Relaxed point defects in Mg2Ge2As3P (C2)

Each is one defect in a periodic cell, named by the atoms that it adds and removes. Nearby atoms may have rearranged, and its site needn't be the most stable one. Unless it was free, the lattice is the bulk crystal's, which may come from another functional.

One interstitial Cu atom (As36CuGe24Mg24P12, atomic moments summing to 0.5 μB), relaxed in r2SCAN:
97
Lattice="-0.7009 8.8984 -10.4159 12.4113 -5.9322 -0.0012 -6.9066 -5.9322 -10.4153" pbc="T T T"
P 3.459 -1.31 -18.164
P -2.772 1.619 -18.2
Ge -4.631 2.871 -17.566
Ge 1.531 -0.07 -17.518
As -0.329 -1.557 -17.012
As -6.515 1.43 -17.034
Mg 3.928 -3.001 -16.309
Mg -2.287 -0.002 -16.315
As 2.047 -4.663 -15.616
As -4.153 -1.696 -15.616
As 2.063 1.302 -15.58
As -4.135 4.24 -15.612
Mg 0.187 -2.971 -14.894
Mg -6.015 0.005 -14.919
Mg 6.399 -0.013 -14.898
Mg 0.179 2.979 -14.888
As 4.415 -7.457 -14.243
As -1.781 -4.511 -14.209
As 4.402 -1.536 -14.211
As -1.789 1.427 -14.195
Ge -3.637 -3.044 -13.654
Ge 2.557 -6.008 -13.649
Ge 2.552 -0.066 -13.626
Ge -3.643 2.899 -13.64
P 0.685 -7.275 -13.025
P -5.496 -4.328 -13.033
P 6.888 -4.298 -13.034
P 0.689 -1.348 -13.006
P 6.877 1.597 -13.007
P 0.697 4.589 -12.997
Ge 5.062 -8.964 -12.443
Ge -1.184 -6.005 -12.383
Ge 5.018 -3.036 -12.39
Ge -1.185 -0.081 -12.379
Ge 5.023 2.885 -12.379
Ge -1.179 5.856 -12.381
As 3.17 -4.516 -11.826
As -3.055 -1.544 -11.824
As 3.167 1.426 -11.806
As -3.039 4.394 -11.817
Mg 1.162 -8.897 -11.13
Mg -5.018 -5.937 -11.122
Mg 7.426 -5.883 -11.14
Mg 1.198 -2.973 -11.119
Mg 7.393 -0.006 -11.115
Mg 1.185 2.957 -11.115
As 5.595 -7.636 -10.432
As -0.681 -4.645 -10.425
As 5.516 -1.689 -10.418
As -0.692 1.271 -10.41
As 5.509 4.242 -10.407
As -0.684 7.208 -10.41
Cu 3.661 -9.027 -9.698
Mg 3.667 -5.943 -9.706
Mg -2.54 -2.963 -9.7
Mg 3.643 -0.009 -9.692
Mg 9.857 2.945 -9.67
Mg -2.559 2.966 -9.698
Mg 3.638 5.936 -9.684
As 1.687 -7.497 -8.986
As -4.48 -4.537 -8.986
As 7.867 -4.493 -9.01
As 1.667 -1.543 -8.994
As 7.864 1.435 -8.994
As 1.66 4.396 -8.995
Ge 6.121 -8.976 -8.387
Ge -0.219 -5.983 -8.43
Ge 6.004 -3.04 -8.449
Ge -0.191 -0.076 -8.441
Ge 5.998 2.896 -8.436
Ge -0.2 5.861 -8.436
P 4.141 -4.319 -7.808
P -2.057 -1.346 -7.804
P 10.34 -1.337 -7.812
P 4.136 1.621 -7.804
Ge 8.498 -5.985 -7.189
Ge 2.273 -3.045 -7.173
Ge 8.467 -0.075 -7.177
Ge 2.266 2.89 -7.177
As 6.652 -7.442 -6.589
As 0.42 -4.495 -6.599
As 6.612 -1.544 -6.626
As 0.409 1.422 -6.619
Mg 4.641 -5.93 -5.91
Mg -1.561 -2.966 -5.906
Mg 10.838 -2.975 -5.935
Mg 4.641 -0.006 -5.917
As 8.981 -4.662 -5.216
As 2.779 -1.699 -5.203
Mg 7.106 -2.977 -4.504
Mg 0.897 -0.02 -4.506
As 5.128 -4.505 -3.783
As -1.071 -1.548 -3.78
Ge 9.447 -6.032 -3.243
Ge 3.266 -3.041 -3.223
As 10.099 -4.463 -1.385
As 3.867 -1.54 -1.4

One interstitial B atom (As18BGe12Mg12P6, charge +3), loosely relaxed in r2SCAN:
49
Lattice="-3.4533 8.8984 -5.2076 3.4533 8.8984 5.2076 5.5047 0 -10.4165" pbc="T T T"
As 3.082 7.448 -11.911
As 3.292 13.325 -11.768
Mg 1.137 8.996 -11.176
As 5.298 4.095 -10.351
Mg 3.551 6.162 -9.718
Mg 3.692 11.847 -9.642
B 3.624 3.512 -9.273
As 1.643 10.379 -9.021
Ge 6.018 8.754 -8.471
Ge 6.292 2.925 -8.359
Ge 5.948 14.727 -8.427
P 4.039 2.03 -8.121
P 4.149 7.549 -7.765
P 4.1 13.477 -7.744
Ge 2.313 8.867 -7.211
Ge 2.197 14.733 -7.182
Ge 2.087 2.833 -6.892
As 0.506 7.364 -6.651
As 6.608 10.224 -6.652
Mg 4.65 11.762 -5.975
Mg 4.665 5.901 -5.915
Mg -1.503 8.869 -5.884
As 2.756 16.17 -5.302
As 2.75 10.171 -5.197
As 2.756 4.275 -5.102
Mg 0.808 5.906 -4.503
Mg 7.126 8.824 -4.529
Mg 0.969 11.93 -4.507
As 5.116 7.357 -3.78
As -0.946 10.315 -3.784
As 5.183 13.09 -3.698
Ge 3.221 8.773 -3.253
Ge 3.224 14.962 -3.296
Ge 3.229 2.885 -3.178
P 1.4 1.585 -2.551
P 1.338 7.519 -2.644
P 1.509 13.519 -2.626
Ge -0.531 2.773 -2.064
Ge -0.452 8.82 -1.95
Ge -0.379 14.78 -1.97
As 3.764 4.406 -1.38
As 3.74 10.205 -1.341
Mg 1.758 5.959 -0.728
Mg 1.839 11.875 -0.708
As 0.013 10.137 0.019
As 0.079 16.09 0.019
Mg 4.302 8.846 0.803
As 2.349 7.28 1.405
As 2.305 13.273 1.445

One interstitial B atom (As18BGe12Mg12P6, charge +1), loosely relaxed in r2SCAN:
49
Lattice="-3.4533 8.8984 -5.2076 3.4533 8.8984 5.2076 5.5047 0 -10.4165" pbc="T T T"
As 3.185 7.379 -11.831
Mg 1.493 9.213 -11.161
As 5.408 4.354 -10.404
As 5.428 10.092 -10.381
Mg 3.708 11.98 -9.669
Mg 3.472 5.987 -9.641
As 1.696 10.533 -8.947
Ge 5.955 2.972 -8.486
Ge 6.02 8.783 -8.429
Ge 5.991 14.804 -8.431
P 4.155 1.646 -7.87
P 4.1 7.594 -7.775
P 4.149 13.571 -7.745
Ge 2.324 8.993 -7.186
Ge 2.274 2.766 -7.087
Ge 2.294 14.869 -7.127
As 0.364 7.552 -6.931
As 6.636 10.341 -6.653
As 6.509 4.406 -6.609
As 0.416 13.424 -6.529
Mg 4.553 5.949 -5.9
Mg -1.652 8.942 -5.943
Mg 4.668 11.859 -5.937
As 3.008 16.523 -5.385
As 2.68 4.275 -5.216
As 2.793 10.227 -5.171
Mg 0.748 6 -4.708
Mg 0.789 11.758 -4.562
Mg 7.093 8.898 -4.524
As 5.118 7.368 -3.803
As -1.204 10.315 -3.811
As 5.083 13.131 -3.679
B 3.176 15.92 -3.562
Ge 3.256 3.05 -3.178
Ge 3.25 8.805 -3.241
Ge 2.968 14.017 -3.077
P 1.337 7.551 -2.738
P 1.403 1.763 -2.549
P 1.076 13.098 -2.392
Ge -0.497 2.981 -1.957
Ge -0.484 8.826 -2.012
Ge -0.586 14.723 -1.953
As 3.83 10.248 -1.369
Mg 1.798 6.004 -0.76
Mg 1.865 11.666 -0.497
As 0.004 16.085 -0.03
Mg 4.403 8.968 0.828
As 2.416 7.352 1.404
As 2.328 13.34 1.416

One interstitial B atom (As18BGe12Mg12P6, charge -1), relaxed in r2SCAN:
49
Lattice="-3.4533 8.8984 -5.2076 3.4533 8.8984 5.2076 5.5047 0 -10.4165" pbc="T T T"
As 3.183 13.266 -11.958
As 3.137 7.322 -11.904
Mg 1.175 8.782 -11.032
As 5.394 10.024 -10.441
As 5.482 16.074 -10.427
Mg 3.665 5.785 -9.82
Mg 3.621 11.811 -9.833
B 4.58 2.196 -9.019
As 1.663 10.3 -9.009
Ge 6.383 3.095 -8.802
Ge 6.014 14.71 -8.495
Ge 5.755 9.062 -8.189
P 4.011 7.44 -7.967
P 4.192 13.389 -7.88
P 3.698 1.347 -7.613
Ge 1.935 2.792 -7.2
Ge 2.213 8.693 -7.245
Ge 2.313 14.639 -7.239
As 0.284 7.344 -6.663
As 0.468 13.243 -6.637
Mg 4.533 5.797 -6.137
Mg 4.796 11.672 -6.067
Mg -1.663 8.926 -5.964
As 7.22 10.88 -5.599
As 2.91 10.059 -5.351
As 2.668 4.172 -5.308
As 2.65 16.068 -5.261
Mg 0.81 5.857 -4.572
Mg 1.137 11.82 -4.56
Mg 6.935 8.612 -4.375
As 4.952 7.121 -3.89
As -0.846 10.309 -3.943
As 4.992 13.212 -3.876
Ge 3.271 2.896 -3.29
Ge 3.193 8.745 -3.335
Ge 3.188 14.734 -3.273
P 1.346 7.497 -2.711
P 1.403 1.699 -2.627
P 1.31 13.505 -2.64
Ge -0.502 8.804 -2.052
Ge -0.534 14.83 -2.038
Ge -0.228 3.183 -1.862
As 3.545 10.251 -1.456
Mg 2.337 6.326 -0.704
Mg 1.602 11.814 -0.749
As 0.473 4.727 -0.143
Mg 4.254 8.978 0.723
As 2.312 13.193 1.373
As 2.252 7.618 1.575

One interstitial B atom (As18BGe12Mg12P6, charge -3), loosely relaxed in r2SCAN:
49
Lattice="-3.4533 8.8984 -5.2076 3.4533 8.8984 5.2076 5.5047 0 -10.4165" pbc="T T T"
As 3.291 13.533 -11.848
As 3.318 7.112 -11.733
B 4.4 2.5 -11.147
Mg 1.373 8.726 -11.098
Mg 3.764 11.818 -9.89
Mg 3.856 5.623 -9.604
Ge 5.285 2.294 -9.35
As 1.813 10.307 -9.076
As 6.146 4.485 -8.981
Ge 6.087 14.747 -8.502
Ge 6.057 8.835 -8.374
P 4.116 7.538 -7.875
P 4.141 13.498 -7.934
P 3.98 1.356 -7.707
Ge 2.198 2.741 -7.217
Ge 2.308 8.83 -7.199
Ge 2.272 14.716 -7.177
As 0.403 7.408 -6.668
As 0.519 13.158 -6.635
As 6.279 10.295 -6.382
Mg 4.611 5.929 -6.006
Mg 4.352 11.877 -5.952
Mg -1.446 9.134 -5.84
As 2.775 4.196 -5.32
As 2.797 16.1 -5.215
As 2.513 10.171 -5.147
Mg 0.868 5.888 -4.57
Mg 6.9 8.743 -4.455
Mg 0.568 11.847 -4.356
As 4.97 7.22 -3.796
As 5.127 13.202 -3.835
As -1.259 10.268 -3.521
Ge 3.392 2.857 -3.348
Ge 3.179 8.763 -3.245
Ge 3.295 14.731 -3.241
P 1.506 1.78 -2.622
P 1.47 7.348 -2.561
P 1.367 13.559 -2.611
Ge -0.391 8.641 -1.994
Ge 0.158 3.648 -1.876
Ge -0.361 14.995 -1.902
As 3.752 10.274 -1.415
Mg 1.792 11.832 -0.78
Mg 1.83 5.629 -0.692
As 0.077 10.021 -0.035
As 0.117 16.315 0.072
Mg 4.403 8.988 0.768
As 2.349 13.248 1.289
As 2.445 7.422 1.366

One interstitial B atom (As18BGe12Mg12P6, charge -2, atomic moments summing to 0.5 μB), loosely relaxed in r2SCAN:
49
Lattice="-3.4533 8.8984 -5.2076 3.4533 8.8984 5.2076 5.5047 0 -10.4165" pbc="T T T"
As 3.274 7.122 -11.735
B 4.583 2.306 -11.148
Mg 1.333 8.716 -11.065
Mg 3.706 11.862 -9.877
Mg 3.812 5.782 -9.526
Ge 5.437 2.193 -9.276
As 1.79 10.312 -9.068
As 6.058 4.478 -9.001
Ge 6.066 14.748 -8.503
Ge 6.05 8.875 -8.397
P 4.12 13.503 -7.936
P 4.135 7.617 -7.807
P 3.985 1.311 -7.711
Ge 2.233 2.757 -7.22
Ge 2.293 8.873 -7.174
Ge 2.255 14.727 -7.164
As 6.745 4.623 -6.683
As 0.455 7.353 -6.683
As 0.474 13.196 -6.647
As 6.358 10.235 -6.364
Mg 4.635 5.929 -6.004
Mg -1.428 9.019 -5.963
Mg 4.422 11.871 -5.974
As 2.797 4.206 -5.325
As 2.773 16.106 -5.207
As 2.555 10.202 -5.129
Mg 0.86 5.868 -4.547
Mg 6.871 8.653 -4.42
Mg 0.62 11.902 -4.39
As 4.902 7.199 -3.78
As 5.153 13.21 -3.843
As -1.185 10.212 -3.692
Ge 3.383 2.868 -3.349
Ge 3.302 14.72 -3.27
Ge 3.15 8.78 -3.224
P 1.496 1.778 -2.626
P 1.388 7.41 -2.563
P 1.382 13.548 -2.602
Ge -0.476 8.674 -1.954
Ge -0.36 14.988 -1.926
Ge 0.173 3.633 -1.848
As 3.776 10.299 -1.427
Mg 1.82 11.853 -0.768
Mg 1.788 5.668 -0.694
As 0.035 10.105 -0.041
As 0.104 16.292 0.058
Mg 4.376 8.998 0.754
As 2.33 13.231 1.34
As 2.41 7.433 1.361

One interstitial B atom (As18BGe12Mg12P6, atomic moments summing to 0.5 μB), loosely relaxed in r2SCAN:
49
Lattice="-3.4533 8.8984 -5.2076 3.4533 8.8984 5.2076 5.5047 0 -10.4165" pbc="T T T"
As 3.203 7.379 -11.817
Mg 1.432 9.135 -11.128
As 5.383 4.332 -10.4
As 5.475 10.119 -10.411
Mg 3.742 12.017 -9.739
Mg 3.458 5.99 -9.598
As 1.732 10.585 -8.995
B -0.182 6.889 -8.629
Ge 5.936 2.932 -8.49
Ge 6.029 8.805 -8.452
Ge 5.977 14.808 -8.417
P 4.151 1.58 -7.872
P 4.125 7.631 -7.77
P 4.141 13.55 -7.753
Ge 2.404 9.105 -7.197
Ge 2.298 2.777 -7.144
Ge 2.302 14.858 -7.075
As 0.49 7.668 -6.904
As 6.653 10.347 -6.662
As 6.417 4.429 -6.638
Mg -1.633 8.901 -5.969
Mg 4.488 5.979 -5.871
Mg 4.745 11.939 -5.888
As 2.647 4.257 -5.236
As 2.872 10.297 -5.161
As 2.991 16.417 -5.245
Mg 0.7 5.984 -4.829
Mg 0.78 11.733 -4.659
Mg 7.11 8.863 -4.556
As 5.124 7.369 -3.758
As -1.215 10.287 -3.833
As 5.03 13.217 -3.636
Ge 3.251 3.045 -3.22
Ge 3.242 8.821 -3.246
P 1.329 7.532 -2.791
P 1.414 1.739 -2.558
Ge 2.998 13.994 -2.551
P 0.913 13.032 -2.526
Ge -0.481 2.972 -1.975
Ge -0.469 8.826 -2.025
Ge -0.624 14.673 -1.985
As 3.834 4.526 -1.368
As 3.832 10.276 -1.39
Mg 1.763 6.008 -0.776
Mg 1.857 11.767 -0.594
As 0.022 16.05 -0.064
Mg 4.397 8.966 0.789
As 2.403 7.356 1.396
As 2.312 13.345 1.416

One interstitial B atom (As18BGe12Mg12P6, charge +2, atomic moments summing to 0.5 μB), loosely relaxed in r2SCAN:
49
Lattice="-3.4533 8.8984 -5.2076 3.4533 8.8984 5.2076 5.5047 0 -10.4165" pbc="T T T"
As 3.171 7.359 -11.815
As 3.208 13.191 -11.788
Mg 1.243 8.934 -11.136
As 5.418 4.179 -10.401
Mg 3.545 5.835 -9.754
Mg 3.695 11.815 -9.616
As 1.693 10.316 -8.996
Ge 6.078 2.855 -8.453
Ge 5.993 8.657 -8.445
Ge 5.981 14.786 -8.403
P 4.237 1.556 -7.872
P 4.086 7.403 -7.849
P 4.131 13.52 -7.771
Ge 2.301 8.777 -7.233
Ge 2.231 14.773 -7.199
Ge 2.499 2.878 -7.122
As 6.613 10.238 -6.684
As 0.408 7.427 -6.606
As 0.393 13.284 -6.622
Mg 4.697 11.826 -5.997
Mg 4.7 5.894 -5.917
Mg -1.58 8.943 -5.934
As 2.622 16.358 -5.386
As 2.842 10.114 -5.317
As 2.834 4.231 -5.164
Mg 0.895 5.883 -4.558
Mg 0.994 11.765 -4.611
Mg 7.107 8.856 -4.54
As 5.122 7.356 -3.816
As -1.008 10.318 -3.788
As -1.104 4.441 -3.717
As 4.627 13.084 -3.628
Ge 3.226 8.766 -3.355
Ge 3.2 15.148 -3.377
Ge 3.283 2.858 -3.218
P 1.557 13.516 -2.836
P 1.373 1.61 -2.653
P 1.396 7.505 -2.639
B 3.062 12.297 -2.568
Ge -0.49 2.833 -1.984
Ge -0.446 8.782 -1.991
Ge -0.461 14.663 -1.862
As 3.758 10.549 -1.666
Mg 1.809 5.862 -0.728
Mg 1.721 11.926 -0.514
As 0.029 10.062 0.023
As 0.067 16.092 0.016
Mg 4.081 9.035 0.649
As 2.383 7.217 1.433

One interstitial Fe atom (As18FeGe12Mg12P6, charge +2, atomic moments summing to 3.5 μB), loosely relaxed in r2SCAN:
49
Lattice="-3.4533 8.8984 -5.2076 3.4533 8.8984 5.2076 5.5047 0 -10.4165" pbc="T T T"
As 3.129 7.379 -11.861
As 3.134 13.246 -11.839
Mg 1.181 8.926 -11.13
As 5.45 4.233 -10.41
As 5.48 10.14 -10.407
Mg 3.638 5.984 -9.738
Mg 3.643 11.872 -9.684
As 1.641 10.375 -9.01
Ge 5.949 2.887 -8.452
Ge 5.98 8.784 -8.446
Ge 5.982 14.758 -8.445
P 4.103 1.601 -7.84
P 4.092 7.567 -7.777
P 4.139 13.48 -7.787
Ge 2.254 8.9 -7.207
Ge 2.337 2.915 -7.124
Ge 2.277 14.731 -7.148
As 6.635 10.277 -6.644
As 0.411 7.472 -6.547
Mg 4.738 11.871 -5.959
Mg 4.658 5.941 -5.915
Mg -1.654 8.917 -5.934
As 2.765 4.277 -5.186
As 2.717 16.182 -5.238
As 2.812 10.191 -5.111
Mg 0.686 11.849 -4.596
Mg 0.862 5.932 -4.499
Mg 7.11 8.853 -4.525
As 5.154 7.32 -3.762
As -1.176 10.299 -3.785
As 5.052 13.344 -3.748
Fe 3.087 11.887 -3.296
Ge 3.225 2.9 -3.238
Ge 3.257 8.704 -3.223
Ge 3.243 14.962 -3.204
P 1.359 1.641 -2.616
P 1.345 7.536 -2.602
P 1.492 13.491 -2.64
Ge -0.503 2.889 -1.972
Ge -0.505 8.824 -1.977
Ge -0.531 14.689 -1.999
As 3.823 4.421 -1.451
As 3.82 10.361 -1.47
Mg 1.813 5.904 -0.727
Mg 1.789 11.876 -0.591
As 0.013 16.038 -0.044
Mg 4.25 8.919 0.747
As 2.327 7.312 1.393
As 2.348 13.316 1.453

One interstitial Fe atom (As18FeGe12Mg12P6, charge +4, atomic moments summing to 3.6 μB), relaxed in r2SCAN:
49
Lattice="-3.4533 8.8984 -5.2076 3.4533 8.8984 5.2076 5.5047 0 -10.4165" pbc="T T T"
As 3.097 7.362 -11.822
As 3.168 13.313 -11.773
Mg 1.102 8.87 -11.144
As 5.503 4.209 -10.387
As 5.489 10.167 -10.379
Fe 3.53 2.897 -9.777
Mg 3.634 6.041 -9.683
Mg 3.605 11.85 -9.673
As 1.601 10.313 -9.04
Ge 6.133 2.902 -8.355
Ge 5.922 8.777 -8.439
Ge 5.953 14.737 -8.401
P 4.101 1.689 -7.872
P 4.056 13.498 -7.82
P 4.088 7.554 -7.739
Ge 2.195 8.824 -7.224
Ge 2.166 14.741 -7.2
Ge 2.155 2.892 -7.075
As 0.416 7.272 -6.665
As 6.615 10.35 -6.555
Mg 4.42 11.845 -5.994
Mg 4.595 5.913 -5.897
Mg -1.545 8.85 -5.913
As 2.665 16.1 -5.264
As 2.721 4.247 -5.171
As 2.652 10.131 -5.23
Mg 0.819 5.917 -4.478
Mg 7.098 8.744 -4.462
Mg 0.829 11.864 -4.508
As 5.048 7.345 -3.791
As -1.089 10.256 -3.762
As 5.125 13.235 -3.798
Ge 3.178 8.805 -3.268
Ge 3.13 14.814 -3.295
Ge 3.212 2.879 -3.234
P 1.394 1.563 -2.583
P 1.326 7.537 -2.617
P 1.361 13.449 -2.626
Ge -0.442 2.875 -2.032
Ge -0.507 8.8 -1.919
Ge -0.472 14.752 -1.95
As 3.775 4.367 -1.417
As 3.779 10.279 -1.437
Mg 1.893 6.031 -0.707
Mg 1.842 11.874 -0.71
As 0.05 16.063 0.017
Mg 4.271 8.916 0.721
As 2.299 13.272 1.433
As 2.328 7.367 1.483

One interstitial Fe atom (As18FeGe12Mg12P6, atomic moments summing to 2 μB), loosely relaxed in r2SCAN:
49
Lattice="-3.4533 8.8984 -5.2076 3.4533 8.8984 5.2076 5.5047 0 -10.4165" pbc="T T T"
As 3.195 7.329 -11.843
As 3.219 13.339 -11.81
Mg 1.231 8.766 -10.958
As 5.481 4.19 -10.444
As 5.487 10.167 -10.405
Mg 3.627 5.931 -9.692
Mg 3.64 11.883 -9.706
Fe 3.816 3.036 -9.012
As 1.668 10.359 -8.967
Ge 5.983 14.769 -8.46
Ge 6.115 2.873 -8.36
Ge 5.959 8.829 -8.419
P 4.102 7.55 -7.804
P 4.112 13.511 -7.823
P 4.25 1.441 -7.627
Ge 2.24 2.887 -7.169
Ge 2.268 8.849 -7.16
Ge 2.235 14.773 -7.198
As 0.397 7.408 -6.625
As 6.626 10.354 -6.604
Mg 4.618 11.88 -5.957
Mg 4.622 5.905 -5.934
Mg -1.578 8.955 -5.909
As 2.728 4.252 -5.211
As 2.782 10.177 -5.205
As 2.684 16.132 -5.224
Mg 0.853 5.941 -4.516
Mg 7.105 8.919 -4.455
Mg 0.947 11.909 -4.517
As 5.099 7.369 -3.815
As -0.997 10.354 -3.784
As 5.038 13.305 -3.831
Ge 3.227 2.901 -3.249
Ge 3.239 8.814 -3.243
Ge 3.215 14.833 -3.241
P 1.372 1.619 -2.637
P 1.375 7.541 -2.609
P 1.375 13.535 -2.622
Ge -0.491 2.907 -2.06
Ge -0.471 8.82 -1.967
Ge -0.459 14.815 -1.964
As 3.792 10.355 -1.456
As 3.818 4.412 -1.428
Mg 1.808 11.872 -0.769
Mg 1.829 5.956 -0.682
As 0.02 16.155 0.008
Mg 4.279 8.936 0.665
As 2.313 13.299 1.342
As 2.324 7.392 1.427

One interstitial Fe atom (As18FeGe12Mg12P6, charge -2, atomic moments summing to 2 μB), relaxed in r2SCAN:
49
Lattice="-3.4533 8.8984 -5.2076 3.4533 8.8984 5.2076 5.5047 0 -10.4165" pbc="T T T"
As 3.186 7.28 -11.924
As 3.192 13.299 -11.72
Mg 1.216 8.622 -10.911
As 5.462 16.101 -10.445
Mg 3.592 5.877 -9.778
Mg 3.727 11.739 -9.726
Fe 4.06 2.765 -9.196
As 1.674 10.283 -8.998
Ge 5.965 14.708 -8.517
Ge 6.187 2.699 -8.159
Ge 5.863 8.968 -8.235
P 4.011 7.473 -7.88
P 4.11 13.435 -7.831
P 4.408 1.387 -7.481
Ge 2.272 2.809 -7.475
Ge 2.195 8.747 -7.184
Ge 2.209 14.702 -7.248
As 0.222 7.451 -6.603
As 6.807 10.659 -6.075
Mg 4.535 5.852 -6.01
Mg -1.744 9.015 -5.962
Mg 4.607 11.921 -5.844
As 2.669 4.135 -5.379
As 2.535 16.135 -5.278
As 2.783 10.096 -5.246
Mg 0.824 5.852 -4.63
Mg 0.951 11.852 -4.568
Mg 7.147 8.829 -4.266
As 5.086 7.305 -3.875
As -0.988 10.303 -3.857
As 4.906 13.461 -3.813
Ge 3.214 2.853 -3.362
Ge 3.214 8.74 -3.273
Ge 3.065 14.885 -3.255
P 1.301 1.675 -2.703
P 1.386 7.397 -2.673
P 1.273 13.525 -2.668
Ge -0.446 8.743 -2.07
Ge -0.478 3.062 -2.031
Ge -0.563 14.798 -2.015
As 3.799 10.346 -1.554
As 3.809 4.331 -1.495
Mg 1.745 11.797 -0.867
Mg 1.9 5.946 -0.63
As 0.031 10.001 -0.069
As 0.062 4.237 0.036
Mg 4.133 8.969 0.628
As 2.257 13.246 1.23
As 2.206 7.441 1.462

One interstitial Fe atom (As18FeGe12Mg12P6, charge -4, atomic moments summing to 2.1 μB), loosely relaxed in r2SCAN:
49
Lattice="-3.4533 8.8984 -5.2076 3.4533 8.8984 5.2076 5.5047 0 -10.4165" pbc="T T T"
Ge 2.737 10.987 -12.473
As 3.251 7.272 -11.739
Mg 1.272 8.936 -11.2
As 5.431 10.209 -10.458
As 5.454 16.18 -10.325
Mg 3.531 11.957 -9.775
Mg 4.315 6.005 -9.694
As 1.585 10.406 -9.007
As 2.422 4.452 -8.762
Fe 4.813 3.583 -8.485
Ge 5.991 9.032 -8.419
Ge 6.011 14.752 -8.405
P 3.848 1.519 -7.916
P 4.104 7.775 -7.856
P 4.145 13.487 -7.754
Ge 2.263 14.825 -7.289
Ge 2.208 8.963 -7.168
Ge 2.074 2.708 -7.119
As 0.397 7.356 -6.804
As 6.248 4.544 -6.614
As 6.616 10.492 -6.603
As 0.464 13.338 -6.589
Mg 4.136 5.831 -6.224
Mg -1.565 8.867 -5.898
Mg 4.762 12.103 -5.636
As 2.764 16.221 -5.348
As 2.736 10.34 -5.155
As 2.515 4.107 -5.146
Mg 0.764 5.969 -4.62
Mg 6.9 8.844 -4.583
Mg 0.757 11.967 -4.367
As 4.929 7.248 -4.012
As -1.089 10.246 -3.733
Ge 3.336 14.563 -3.501
Ge 3.224 8.833 -3.282
Ge 3.17 2.91 -3.152
P 1.446 7.464 -2.669
P 1.336 1.576 -2.609
P 1.185 13.725 -2.602
Ge -0.418 3.016 -1.971
Ge -0.396 8.718 -2.017
Ge -0.721 14.776 -1.838
As 3.529 10.311 -1.38
Mg 1.634 11.999 -0.848
Mg 2 6.029 -0.696
As 0.522 4.08 -0.025
Mg 4.297 8.887 0.672
As 2.303 13.286 1.304
As 2.269 7.459 1.512

One interstitial Fe atom (As18FeGe12Mg12P6, charge -3, atomic moments summing to 2.7 μB), loosely relaxed in r2SCAN:
49
Lattice="-3.4533 8.8984 -5.2076 3.4533 8.8984 5.2076 5.5047 0 -10.4165" pbc="T T T"
Ge 2.734 10.915 -12.414
As 3.212 7.319 -11.819
Mg 1.22 8.876 -11.115
As 5.442 10.209 -10.468
As 5.444 16.153 -10.389
Mg 4.148 6.042 -9.76
Mg 3.521 11.956 -9.795
As 1.599 10.396 -8.995
As 2.387 4.353 -8.885
Fe 4.792 3.527 -8.483
Ge 5.989 9.007 -8.434
Ge 5.974 14.76 -8.445
P 3.856 1.417 -7.836
P 4.124 7.731 -7.82
P 4.129 13.476 -7.786
Ge 2.218 8.939 -7.162
Ge 2.279 14.816 -7.228
Ge 2.15 2.759 -7.117
As 0.392 7.368 -6.782
As 6.246 4.544 -6.68
As 6.632 10.483 -6.631
As 0.455 13.333 -6.595
Mg 4.256 5.949 -5.998
Mg -1.575 8.869 -5.901
Mg 4.743 12.035 -5.734
As 2.741 16.169 -5.258
As 2.572 4.159 -5.15
As 2.738 10.33 -5.174
Mg 0.783 5.982 -4.609
Mg 6.946 8.862 -4.606
Mg 0.762 11.955 -4.386
As 4.981 7.324 -3.892
As -1.125 10.278 -3.734
Ge 3.329 14.545 -3.417
Ge 3.208 8.871 -3.272
Ge 3.182 2.912 -3.165
P 1.445 7.485 -2.664
P 1.346 1.592 -2.601
P 1.196 13.679 -2.602
Ge -0.423 3.024 -2.006
Ge -0.397 8.74 -2.03
Ge -0.703 14.76 -1.906
As 3.607 10.355 -1.393
Mg 1.669 11.983 -0.832
Mg 2 6.043 -0.71
As 0.39 4.194 -0.072
Mg 4.306 8.907 0.676
As 2.303 13.312 1.309
As 2.279 7.461 1.484

One interstitial Fe atom (As18FeGe12Mg12P6, charge -1, atomic moments summing to 1.4 μB), loosely relaxed in r2SCAN:
49
Lattice="-3.4533 8.8984 -5.2076 3.4533 8.8984 5.2076 5.5047 0 -10.4165" pbc="T T T"
As 3.169 7.297 -11.889
As 3.161 13.3 -11.784
Mg 1.187 8.682 -10.952
As 5.471 4.17 -10.424
As 5.496 10.082 -10.422
Mg 3.63 5.935 -9.737
Mg 3.668 11.817 -9.729
Fe 3.919 2.745 -9.272
As 1.67 10.314 -9.012
Ge 5.975 14.711 -8.491
Ge 6.097 2.728 -8.251
Ge 5.928 8.92 -8.271
P 4.063 7.534 -7.827
P 4.107 13.449 -7.82
P 4.293 1.396 -7.573
Ge 2.249 2.812 -7.374
Ge 2.216 8.805 -7.186
Ge 2.2 14.703 -7.225
As 0.297 7.425 -6.623
As 6.805 10.511 -6.274
Mg 4.547 5.864 -5.981
Mg -1.674 8.975 -5.941
Mg 4.643 11.903 -5.869
As 2.683 4.155 -5.334
As 2.59 16.107 -5.262
As 2.786 10.126 -5.229
Mg 0.842 5.89 -4.591
Mg 0.931 11.854 -4.555
Mg 7.12 8.78 -4.337
As 5.063 7.295 -3.85
As -1.006 10.311 -3.817
As 5.007 13.419 -3.803
Ge 3.222 2.862 -3.332
Ge 3.21 8.756 -3.259
Ge 3.125 14.837 -3.256
P 1.349 1.628 -2.695
P 1.298 13.517 -2.664
P 1.358 7.455 -2.632
Ge -0.458 2.99 -2.107
Ge -0.479 8.773 -2.008
Ge -0.544 14.779 -1.998
As 3.784 4.345 -1.465
As 3.778 10.339 -1.521
Mg 1.756 11.816 -0.845
Mg 1.829 5.925 -0.643
As -0.009 16.089 -0.019
Mg 4.197 8.936 0.625
As 2.283 13.268 1.237
As 2.25 7.417 1.453
